Relaxed crystal structures

Li2MnOF3 (C2/m), relaxed in r2SCAN+U:
{"group": "C2/m", "cell": {"a": 9.976, "b": 5.939, "c": 5.847, "beta": 124.32}, "sites": [["Li", "2a", 0, 0, 0], ["Li", "2c", 0, 0, 0.5], ["Li", "4i", 0.3752, 0, 0.5921], ["Mn", "4e", 0.25, 0.25, 0], ["O", "4i", 0.2451, 0, 0.1884], ["F", "4i", 0.2416, 0, 0.7262], ["F", "8j", 0.0124, 0.2377, 0.758]]}

MnOF2 (I4/mcm), relaxed in r2SCAN+U:
{"group": "I4/mcm", "cell": {"a": 5.379, "c": 7.116}, "sites": [["Mn", "4c", 0, 0, 0], ["O", "4a", 0, 0, 0.25], ["F", "8h", 0.2091, 0.7091, 0]]}

Mn3O2F2 (C2/m), relaxed in r2SCAN+U:
{"group": "C2/m", "cell": {"a": 10.028, "b": 5.662, "c": 3.159, "beta": 93.75}, "sites": [["Mn", "2a", 0, 0, 0], ["Mn", "4i", 0.3663, 0, 0.6588], ["O", "4h", 0, 0.2527, 0.5], ["F", "4i", 0.2313, 0, 0.1177]]}

Li5Mn2O2F8 (P1), relaxed in r2SCAN+U:
{"group": "P1", "cell": {"a": 5.18, "b": 5.335, "c": 7.357, "alpha": 67.48, "beta": 69.16, "gamma": 84.29}, "sites": [["Mn", "1a", 0, 0, 0], ["Mn", "1a", -0.0071, 0.0056, 0.5081], ["O", "1a", -0.0158, -0.0239, 0.2616], ["O", "1a", 0.054, 0.0044, 0.7418], ["F", "1a", 0.3191, 0.8078, 0.9838], ["F", "1a", 0.6678, 0.1677, 0.0354], ["F", "1a", 0.1922, 0.33, 0.8731], ["F", "1a", 0.7804, 0.6774, 0.1341], ["F", "1a", 0.3631, 0.7335, 0.4765], ["F", "1a", 0.6626, 0.2688, 0.5045], ["F", "1a", 0.2485, 0.3151, 0.3511], ["F", "1a", 0.753, 0.6925, 0.6589], ["Li", "1a", 0.4048, 0.858, 0.1879], ["Li", "1a", 0.3566, 0.6966, 0.7636], ["Li", "1a", 0.6532, 0.3052, 0.2375], ["Li", "1a", 0.2862, 0.3443, 0.5925], ["Li", "1a", 0.7525, 0.6341, 0.4231]]}

Li2Mn3O2F4 (P-4m2), relaxed in r2SCAN+U:
{"group": "P-4m2", "cell": {"a": 3.519, "c": 10.413}, "sites": [["Mn", "1a", 0, 0, 0], ["Mn", "2f", 0.5, 0.5, 0.2045], ["O", "2g", 0, 0.5, 0.1027], ["F", "2g", 0, 0.5, 0.7014], ["F", "2g", 0, 0.5, 0.4332], ["Li", "1c", 0.5, 0.5, 0.5], ["Li", "1d", 0, 0, 0.5]]}

Li6Mn3O2F8 (P-4m2), relaxed in r2SCAN+U:
{"group": "P-4m2", "cell": {"a": 3.879, "c": 12.675}, "sites": [["Mn", "1a", 0, 0, 0], ["Mn", "2f", 0.5, 0.5, 0.129], ["O", "2g", 0, 0.5, 0.0667], ["F", "2g", 0, 0.5, 0.8239], ["F", "2f", 0.5, 0.5, 0.3253], ["F", "2e", 0, 0, 0.3445], ["Li", "2g", 0, 0.5, 0.6715], ["Li", "2g", 0, 0.5, 0.3469], ["Li", "1c", 0.5, 0.5, 0.5], ["Li", "1d", 0, 0, 0.5], ["F", "2g", 0, 0.5, 0.4997]]}

Mn7O4F6 (I-4m2), relaxed in r2SCAN+U:
{"group": "I-4m2", "cell": {"a": 3.565, "c": 33.028}, "sites": [["Mn", "2a", 0, 0, 0], ["Mn", "4e", 0, 0, 0.5628], ["Mn", "4e", 0, 0, 0.1281], ["Mn", "4e", 0, 0, 0.7099], ["O", "4f", 0, 0.5, 0.0314], ["O", "4f", 0, 0.5, 0.9057], ["F", "4f", 0, 0.5, 0.1622], ["F", "4f", 0, 0.5, 0.8249], ["F", "2c", 0, 0.5, 0.25], ["F", "2d", 0, 0.5, 0.75]]}

LiMn3O2F3 (P-4m2), relaxed in r2SCAN+U:
{"group": "P-4m2", "cell": {"a": 3.601, "c": 16.799}, "sites": [["Mn", "1a", 0, 0, 0], ["Mn", "2f", 0.5, 0.5, 0.1207], ["Mn", "2e", 0, 0, 0.2422], ["Mn", "1d", 0, 0, 0.5], ["O", "2g", 0, 0.5, 0.0604], ["O", "2g", 0, 0.5, 0.8185], ["F", "2g", 0, 0.5, 0.2948], ["F", "2g", 0, 0.5, 0.6264], ["F", "2g", 0, 0.5, 0.4475], ["Li", "2f", 0.5, 0.5, 0.373]]}

LiMn3O2F3 (C2), relaxed in r2SCAN+U:
{"group": "C2", "cell": {"a": 5.11, "b": 5.042, "c": 16.709, "beta": 89.75}, "sites": [["Mn", "2a", 0, -0.0019, 0], ["Mn", "4c", -0.0019, 0.4979, 0.1222], ["Mn", "4c", -0.0089, -0.0106, 0.2457], ["Mn", "2b", 0, 0, 0.5], ["O", "4c", 0.7493, 0.2483, 0.0611], ["O", "4c", 0.2477, 0.2485, 0.1834], ["F", "4c", 0.8173, 0.3181, 0.293], ["F", "4c", 0.8081, 0.3192, 0.4503], ["F", "4c", 0.3346, 0.3358, 0.3736], ["Li", "4c", 1.0081, 0.5076, 0.3728]]}

Li2Mn3O2F4 (C2), relaxed in r2SCAN+U:
{"group": "C2", "cell": {"a": 5.115, "b": 4.996, "c": 10.248, "beta": 100.4}, "sites": [["Mn", "2a", 0, 0, 0], ["Mn", "4c", 0.0783, 0.4916, 0.2065], ["O", "4c", 0.2872, 0.2506, 0.1023], ["F", "4c", 0.7798, 0.3238, 0.2907], ["F", "4c", 0.288, 0.3516, 0.4067], ["Li", "4c", 0.152, 1.001, 0.4206]]}

LiF (F-43m), relaxed in r2SCAN+U:
{"group": "F-43m", "cell": {"a": 4.29}, "sites": [["Li", "4a", 0, 0, 0], ["F", "4c", 0.25, 0.25, 0.25]]}

Li6Mn3O2F8 (Pm), relaxed in r2SCAN+U:
{"group": "Pm", "cell": {"a": 3.135, "b": 3.745, "c": 16.693, "beta": 89.41}, "sites": [["Mn", "1a", 0, 0, 0], ["Mn", "1b", 0.4886, 0.5, 0.1318], ["Mn", "1b", 0.5069, 0.5, 0.8709], ["O", "1b", 1.0045, 0.5, 0.0499], ["O", "1a", 0.5056, 0, 0.9198], ["F", "1a", 0.677, 0, 0.168], ["F", "1b", 0.152, 0.5, 0.2452], ["F", "1a", 0.5817, 0, 0.3351], ["F", "1b", 0.0269, 0.5, 0.4203], ["F", "1a", 0.4672, 0, 0.507], ["F", "1b", -0.1006, 0.5, 0.5965], ["F", "1a", 0.3629, 0, 0.6777], ["F", "1b", 0.0102, 0.5, 0.793], ["Li", "1a", 1.0641, 0, 0.2623], ["Li", "1b", 0.5174, 0.5, 0.3468], ["Li", "1a", 0.9554, 0, 0.4349], ["Li", "1b", 0.3949, 0.5, 0.5206], ["Li", "1a", 0.8448, 0, 0.6113], ["Li", "1b", 0.2782, 0.5, 0.6874]]}
